Relaxed structures: P-4m2 HgCdTe2(100) [zincblende (110)] on Pnma MoO3(100)

3 cells of HgCdTe2(100) on 6 of MoO3(100), with [011] along [001]; the film is strained by −2.1% and −2.8% in the plane and +2.6% along its normal. The learned potential PET-MAD placed the film on the substrate, for up to three pairs of terminations. DFT then relaxed up to 6 Å on each side of the interface, with the rest of the substrate held and the rest of the film rigid, and the same atoms of each slab alone.

The interface (15 Cd, 15 Hg, 36 Mo, 108 O and 30 Te atoms), relaxed in r2SCAN+rVV10:
204
Lattice="0 7.8029 0 -11.0606 0 0 0 0 57.6" pbc="T T F"
O -10.141 0.112 6.766
O -6.455 0.112 6.766
O -2.768 0.112 6.766
O -10.141 4.014 6.766
O -6.455 4.014 6.766
O -2.768 4.014 6.766
Mo -10.141 0.282 8.422
Mo -6.454 0.282 8.422
Mo -2.768 0.282 8.422
Mo -10.141 4.184 8.422
Mo -6.454 4.184 8.422
Mo -2.768 4.184 8.422
O -10.143 2.015 8.639
O -6.456 2.015 8.639
O -2.769 2.015 8.639
O -10.143 5.917 8.639
O -6.456 5.917 8.639
O -2.769 5.917 8.639
O -8.299 3.886 8.963
O -4.612 3.886 8.963
O -0.925 3.886 8.963
O -8.299 7.787 8.963
O -4.612 7.787 8.963
O -0.925 7.787 8.963
O -10.143 0.001 10.8
O -6.456 0.001 10.8
O -2.77 0.001 10.8
O -10.143 3.903 10.8
O -6.456 3.903 10.8
O -2.77 3.903 10.8
O -8.3 1.88 11.1
O -4.614 1.88 11.1
O -0.927 1.88 11.1
O -8.3 5.781 11.1
O -4.614 5.781 11.1
O -0.927 5.781 11.1
Mo -8.297 3.609 11.328
Mo -4.61 3.609 11.328
Mo -0.923 3.609 11.328
Mo -8.297 7.51 11.328
Mo -4.61 7.51 11.328
Mo -0.923 7.51 11.328
O -8.296 3.767 12.993
O -4.609 3.767 12.993
O -0.922 3.767 12.993
O -8.296 7.669 12.993
O -4.609 7.669 12.993
O -0.922 7.669 12.993
O -10.139 1.817 13.588
O -6.452 1.817 13.588
O -2.765 1.817 13.588
O -10.139 5.718 13.588
O -6.452 5.718 13.588
O -2.765 5.718 13.588
Mo -10.139 1.651 15.254
Mo -6.452 1.651 15.254
Mo -2.765 1.651 15.254
Mo -10.139 5.553 15.254
Mo -6.452 5.553 15.254
Mo -2.765 5.553 15.254
O -10.139 3.819 15.476
O -6.452 3.819 15.476
O -2.765 3.819 15.476
O -10.139 7.721 15.476
O -6.452 7.721 15.476
O -2.765 7.721 15.476
O -8.296 1.95 15.784
O -4.609 1.95 15.784
O -0.922 1.95 15.784
O -8.296 5.852 15.784
O -4.609 5.852 15.784
O -0.922 5.852 15.784
O -10.139 1.951 17.605
O -6.452 1.951 17.605
O -2.765 1.951 17.605
O -10.139 5.853 17.605
O -6.452 5.853 17.605
O -2.765 5.853 17.605
O -8.296 0.082 17.913
O -4.609 0.082 17.913
O -0.922 0.082 17.913
O -8.296 3.984 17.913
O -4.609 3.984 17.913
O -0.922 3.984 17.913
Mo -8.296 2.25 18.135
Mo -4.609 2.25 18.135
Mo -0.922 2.25 18.135
Mo -8.296 6.152 18.135
Mo -4.609 6.152 18.135
Mo -0.922 6.152 18.135
O -8.296 2.085 19.801
O -4.609 2.085 19.801
O -0.922 2.085 19.801
O -8.296 5.986 19.801
O -4.609 5.986 19.801
O -0.922 5.986 19.801
O -10.139 0.134 20.396
O -6.452 0.134 20.396
O -2.765 0.134 20.396
O -10.139 4.035 20.396
O -6.452 4.035 20.396
O -2.765 4.035 20.396
Mo -10.14 0.297 22.057
Mo -6.455 0.302 22.057
Mo -2.767 0.305 22.057
Mo -10.141 4.205 22.057
Mo -6.453 4.203 22.057
Mo -2.766 4.202 22.057
O -10.134 2.029 22.279
O -6.467 2.033 22.277
O -2.763 2.035 22.274
O -10.148 5.936 22.279
O -6.446 5.933 22.276
O -2.769 5.933 22.276
O -4.612 0.024 22.577
O -0.919 0.013 22.602
O -8.297 3.926 22.588
O -4.61 3.896 22.602
O -0.924 3.908 22.591
O -8.302 7.792 22.604
O -2.781 0.005 24.385
O -10.142 3.902 24.39
O -6.461 3.896 24.427
O -2.761 3.884 24.416
O -6.444 7.792 24.382
O -10.138 7.785 24.468
O -8.295 1.871 24.683
O -4.605 5.778 24.696
O -0.933 5.778 24.737
O -4.62 1.876 24.786
O -0.917 1.88 24.751
O -8.292 5.773 24.8
Mo -8.307 3.602 24.946
Mo -4.611 3.623 24.941
Mo -0.916 3.623 24.947
Mo -8.282 7.521 24.947
Mo -4.612 7.513 24.945
Mo -0.942 7.521 24.943
O -8.388 3.696 26.614
O -4.592 3.846 26.601
O -0.86 3.799 26.613
O -4.621 7.629 26.615
O -1.073 7.687 26.603
O -8.152 7.751 26.604
Te -2.83 2.478 29.03
Te -6.483 5.209 29.015
Te -10.16 7.738 29.1
Cd -0.192 2.366 29.82
Cd -3.85 4.926 29.796
Cd -7.512 7.625 29.851
Hg -3.555 1.518 31.514
Hg -7.25 4.195 31.467
Hg -10.958 6.73 31.532
Te -10.093 4.01 31.712
Te -2.735 6.588 31.706
Te -6.398 1.467 31.751
Te -10.138 0.05 34.011
Cd -7.342 0.098 34.006
Cd -11.028 2.699 34.006
Te -2.764 2.651 34.011
Te -6.451 5.252 34.011
Cd -3.655 5.3 34.006
Te -6.476 1.346 36.372
Hg -3.668 1.415 36.377
Te -10.163 3.947 36.372
Hg -7.355 4.016 36.377
Te -2.789 6.548 36.372
Hg -11.042 6.617 36.377
Te -10.138 0.05 38.741
Cd -7.342 0.098 38.737
Cd -11.028 2.699 38.737
Te -2.764 2.651 38.741
Te -6.451 5.252 38.741
Cd -3.655 5.3 38.737
Te -6.476 1.346 41.102
Hg -3.668 1.415 41.107
Te -10.163 3.947 41.102
Hg -7.355 4.016 41.107
Te -2.789 6.548 41.102
Hg -11.042 6.617 41.107
Te -10.138 0.05 43.472
Cd -7.342 0.098 43.467
Cd -11.028 2.699 43.467
Te -2.764 2.651 43.472
Te -6.451 5.252 43.472
Cd -3.655 5.3 43.467
Te -6.476 1.346 45.833
Hg -3.668 1.415 45.838
Te -10.163 3.947 45.833
Hg -7.355 4.016 45.838
Te -2.789 6.548 45.833
Hg -11.042 6.617 45.838
Te -10.112 0.115 48.153
Te -2.738 2.716 48.153
Te -6.425 5.317 48.153
Cd -7.297 0.189 48.283
Cd -10.984 2.79 48.283
Cd -3.61 5.391 48.283
Hg -3.951 1.026 49.957
Hg -7.638 3.627 49.957
Hg -0.264 6.228 49.957
Te -6.577 1.214 50.805
Te -10.264 3.815 50.805
Te -2.89 6.416 50.805

The strained slab of P-4m2 HgCdTe2(100) [zincblende (110)] alone (15 Cd, 15 Hg and 30 Te atoms), relaxed in r2SCAN+rVV10:
60
Lattice="0 7.8029 0 -11.0606 0 0 0 0 35.84" pbc="T T F"
Te -2.865 2.541 7.039
Te -6.553 5.142 7.039
Te -10.24 7.743 7.039
Cd -0.249 2.337 7.899
Cd -3.936 4.938 7.899
Cd -7.623 7.538 7.899
Hg -3.59 1.527 9.529
Hg -7.276 4.128 9.529
Hg -10.964 6.729 9.53
Te -6.432 1.412 9.726
Te -10.119 4.013 9.727
Te -2.746 6.614 9.726
Te -10.156 0.053 12.018
Cd -7.36 0.101 12.014
Cd -11.047 2.702 12.014
Te -2.783 2.654 12.018
Te -6.47 5.255 12.018
Cd -3.673 5.303 12.014
Te -6.494 1.349 14.379
Hg -3.686 1.418 14.384
Te -10.181 3.95 14.379
Hg -7.373 4.019 14.384
Te -2.807 6.551 14.379
Hg 0.001 6.62 14.384
Te -10.156 0.053 16.748
Cd -7.36 0.101 16.744
Cd -11.047 2.702 16.744
Te -2.783 2.654 16.748
Te -6.47 5.255 16.748
Cd -3.673 5.303 16.744
Te -6.494 1.349 19.11
Hg -3.686 1.418 19.114
Te -10.181 3.95 19.11
Hg -7.373 4.019 19.114
Te -2.807 6.551 19.11
Hg 0.001 6.62 19.114
Te -10.156 0.053 21.479
Cd -7.36 0.101 21.474
Cd -11.047 2.702 21.474
Te -2.783 2.654 21.479
Te -6.47 5.255 21.479
Cd -3.673 5.303 21.474
Te -6.494 1.349 23.84
Hg -3.686 1.418 23.845
Te -10.181 3.95 23.84
Hg -7.373 4.019 23.845
Te -2.807 6.551 23.84
Hg 0.001 6.62 23.845
Te -10.13 0.118 26.16
Te -2.756 2.719 26.16
Te -6.443 5.32 26.16
Cd -7.315 0.192 26.291
Cd -11.002 2.793 26.291
Cd -3.628 5.394 26.291
Hg -3.97 1.029 27.964
Hg -7.656 3.63 27.964
Hg -0.283 6.231 27.964
Te -6.596 1.217 28.813
Te -10.283 3.818 28.813
Te -2.909 6.419 28.813

The interface (15 Cd, 15 Hg, 36 Mo, 108 O and 30 Te atoms), relaxed in r2SCAN+rVV10:
204
Lattice="0 7.8029 0 -11.0606 0 0 0 0 57.6" pbc="T T F"
O -10.141 0.112 6.747
O -6.455 0.112 6.747
O -2.768 0.112 6.747
O -10.141 4.014 6.747
O -6.455 4.014 6.747
O -2.768 4.014 6.747
Mo -10.141 0.282 8.404
Mo -6.454 0.282 8.404
Mo -2.768 0.282 8.404
Mo -10.141 4.184 8.404
Mo -6.454 4.184 8.404
Mo -2.768 4.184 8.404
O -10.143 2.015 8.62
O -6.456 2.015 8.62
O -2.769 2.015 8.62
O -10.143 5.917 8.62
O -6.456 5.917 8.62
O -2.769 5.917 8.62
O -8.299 3.886 8.945
O -4.612 3.886 8.945
O -0.925 3.886 8.945
O -8.299 7.787 8.945
O -4.612 7.787 8.945
O -0.925 7.787 8.945
O -10.143 0.001 10.782
O -6.456 0.001 10.782
O -2.77 0.001 10.782
O -10.143 3.903 10.782
O -6.456 3.903 10.782
O -2.77 3.903 10.782
O -8.3 1.88 11.081
O -4.614 1.88 11.081
O -0.927 1.88 11.081
O -8.3 5.781 11.081
O -4.614 5.781 11.081
O -0.927 5.781 11.081
Mo -8.297 3.609 11.309
Mo -4.61 3.609 11.309
Mo -0.923 3.609 11.309
Mo -8.297 7.51 11.309
Mo -4.61 7.51 11.309
Mo -0.923 7.51 11.309
O -8.296 3.767 12.974
O -4.609 3.767 12.974
O -0.922 3.767 12.974
O -8.296 7.669 12.974
O -4.609 7.669 12.974
O -0.922 7.669 12.974
O -10.139 1.817 13.569
O -6.452 1.817 13.569
O -2.765 1.817 13.569
O -10.139 5.718 13.569
O -6.452 5.718 13.569
O -2.765 5.718 13.569
Mo -10.139 1.651 15.235
Mo -6.452 1.651 15.235
Mo -2.765 1.651 15.235
Mo -10.139 5.553 15.235
Mo -6.452 5.553 15.235
Mo -2.765 5.553 15.235
O -10.139 3.819 15.457
O -6.452 3.819 15.457
O -2.765 3.819 15.457
O -10.139 7.721 15.457
O -6.452 7.721 15.457
O -2.765 7.721 15.457
O -8.296 1.95 15.765
O -4.609 1.95 15.765
O -0.922 1.95 15.765
O -8.296 5.852 15.765
O -4.609 5.852 15.765
O -0.922 5.852 15.765
O -10.139 1.951 17.586
O -6.452 1.951 17.586
O -2.765 1.951 17.586
O -10.139 5.853 17.586
O -6.452 5.853 17.586
O -2.765 5.853 17.586
O -8.296 0.082 17.894
O -4.609 0.082 17.894
O -0.922 0.082 17.894
O -8.296 3.984 17.894
O -4.609 3.984 17.894
O -0.922 3.984 17.894
Mo -8.296 2.25 18.116
Mo -4.609 2.25 18.116
Mo -0.922 2.25 18.116
Mo -8.296 6.152 18.116
Mo -4.609 6.152 18.116
Mo -0.922 6.152 18.116
O -8.296 2.085 19.782
O -4.609 2.085 19.782
O -0.922 2.085 19.782
O -8.296 5.986 19.782
O -4.609 5.986 19.782
O -0.922 5.986 19.782
O -10.139 0.134 20.377
O -6.452 0.134 20.377
O -2.765 0.134 20.377
O -10.139 4.035 20.377
O -6.452 4.035 20.377
O -2.765 4.035 20.377
Mo -10.14 0.295 22.039
Mo -6.453 0.298 22.039
Mo -2.766 0.299 22.038
Mo -10.14 4.202 22.038
Mo -6.454 4.199 22.037
Mo -2.767 4.201 22.038
O -10.136 2.028 22.262
O -6.46 2.031 22.262
O -2.763 2.032 22.259
O -10.143 5.935 22.262
O -6.45 5.931 22.259
O -2.768 5.933 22.26
O -4.609 0.011 22.563
O -0.919 0.007 22.587
O -8.295 3.916 22.575
O -4.612 3.904 22.58
O -0.924 3.911 22.569
O -8.3 7.8 22.586
O -2.778 0.001 24.381
O -10.145 3.9 24.372
O -6.456 3.896 24.429
O -2.761 3.891 24.387
O -10.138 7.794 24.446
O -6.445 7.792 24.367
O -8.295 1.871 24.682
O -4.615 1.87 24.733
O -0.921 1.878 24.721
O -4.606 5.771 24.703
O -0.931 5.78 24.728
O -8.296 5.771 24.757
Mo -8.31 3.602 24.925
Mo -4.606 3.609 24.921
Mo -0.92 3.616 24.923
Mo -8.282 7.514 24.923
Mo -4.612 7.506 24.925
Mo -0.936 7.519 24.927
O -8.41 3.726 26.589
O -4.545 3.797 26.583
O -0.886 3.791 26.588
O -8.162 7.727 26.58
O -4.634 7.654 26.592
O -1.035 7.701 26.589
Te -2.81 2.128 29.014
Te -6.453 4.848 29.049
Te -10.145 7.317 29.105
Hg -0.199 1.925 29.842
Hg -3.838 4.537 29.853
Hg -7.528 7.225 29.932
Cd -3.525 1.112 31.509
Cd -7.237 3.77 31.491
Cd -10.926 6.281 31.557
Te -6.336 1.102 31.74
Te -10.051 3.606 31.677
Te -2.676 6.233 31.7
Hg -10.976 2.331 33.996
Te -2.723 2.263 33.991
Te -6.41 4.864 33.991
Hg -3.602 4.932 33.996
Te -10.097 7.465 33.991
Hg -7.289 7.533 33.996
Te -6.385 0.966 36.36
Cd -3.589 1.015 36.356
Te -10.072 3.567 36.36
Cd -7.276 3.616 36.356
Cd -10.962 6.217 36.356
Te -2.698 6.168 36.36
Hg -10.976 2.331 38.726
Te -2.723 2.263 38.721
Te -6.41 4.864 38.721
Hg -3.602 4.932 38.726
Te -10.097 7.465 38.721
Hg -7.289 7.533 38.726
Te -6.385 0.966 41.091
Cd -3.589 1.015 41.086
Te -10.072 3.567 41.091
Cd -7.276 3.616 41.086
Cd -10.962 6.217 41.086
Te -2.698 6.168 41.091
Hg -10.976 2.331 43.457
Te -2.723 2.263 43.452
Te -6.41 4.864 43.452
Hg -3.602 4.932 43.457
Te -10.097 7.465 43.452
Hg -7.289 7.533 43.457
Te -6.385 0.966 45.821
Cd -3.589 1.015 45.817
Te -10.072 3.567 45.821
Cd -7.276 3.616 45.817
Cd -10.962 6.217 45.817
Te -2.698 6.168 45.821
Te -2.667 2.315 48.115
Te -6.354 4.916 48.115
Te -10.04 7.517 48.115
Hg -10.881 2.435 48.304
Hg -3.507 5.036 48.304
Hg -7.194 7.637 48.304
Cd -3.855 0.643 49.953
Cd -7.542 3.244 49.953
Cd -0.168 5.845 49.953
Te -6.485 0.827 50.809
Te -10.172 3.428 50.809
Te -2.798 6.029 50.809

The strained slab of P-4m2 HgCdTe2(100) [zincblende (110)] alone (15 Cd, 15 Hg and 30 Te atoms), relaxed in r2SCAN+rVV10:
60
Lattice="0 7.8029 0 -11.0606 0 0 0 0 35.84" pbc="T T F"
Te -2.798 2.168 7.045
Te -6.485 4.769 7.045
Te -10.172 7.37 7.045
Hg -0.188 1.956 7.903
Hg -3.875 4.557 7.903
Hg -7.562 7.158 7.903
Cd -3.541 1.12 9.531
Cd -7.228 3.721 9.531
Cd -10.914 6.322 9.531
Te -6.353 1.05 9.704
Te -10.04 3.651 9.704
Te -2.666 6.252 9.704
Hg -10.973 2.341 12
Te -2.72 2.273 11.995
Te -6.407 4.874 11.995
Hg -3.599 4.942 12
Te -10.094 7.475 11.995
Hg -7.286 7.543 12
Te -6.382 0.976 14.365
Cd -3.586 1.025 14.36
Te -10.069 3.577 14.365
Cd -7.272 3.626 14.36
Cd -10.959 6.227 14.36
Te -2.695 6.178 14.365
Hg -10.973 2.341 16.731
Te -2.72 2.273 16.726
Te -6.407 4.874 16.726
Hg -3.599 4.942 16.731
Te -10.094 7.475 16.726
Hg -7.286 7.543 16.731
Te -6.382 0.976 19.095
Cd -3.586 1.025 19.091
Te -10.069 3.577 19.095
Cd -7.272 3.626 19.091
Cd -10.959 6.227 19.091
Te -2.695 6.178 19.095
Hg -10.973 2.341 21.461
Te -2.72 2.273 21.456
Te -6.407 4.874 21.456
Hg -3.599 4.942 21.461
Te -10.094 7.475 21.456
Hg -7.286 7.543 21.461
Te -6.382 0.976 23.826
Cd -3.586 1.025 23.821
Te -10.069 3.577 23.826
Cd -7.272 3.626 23.821
Cd -10.959 6.227 23.821
Te -2.695 6.178 23.826
Te -2.664 2.326 26.119
Te -6.351 4.926 26.119
Te -10.037 7.527 26.119
Hg -10.878 2.445 26.308
Hg -3.504 5.046 26.308
Hg -7.191 7.647 26.308
Cd -3.852 0.653 27.957
Cd -7.539 3.254 27.957
Cd -0.165 5.855 27.957
Te -6.482 0.838 28.814
Te -10.169 3.439 28.814
Te -2.795 6.04 28.814
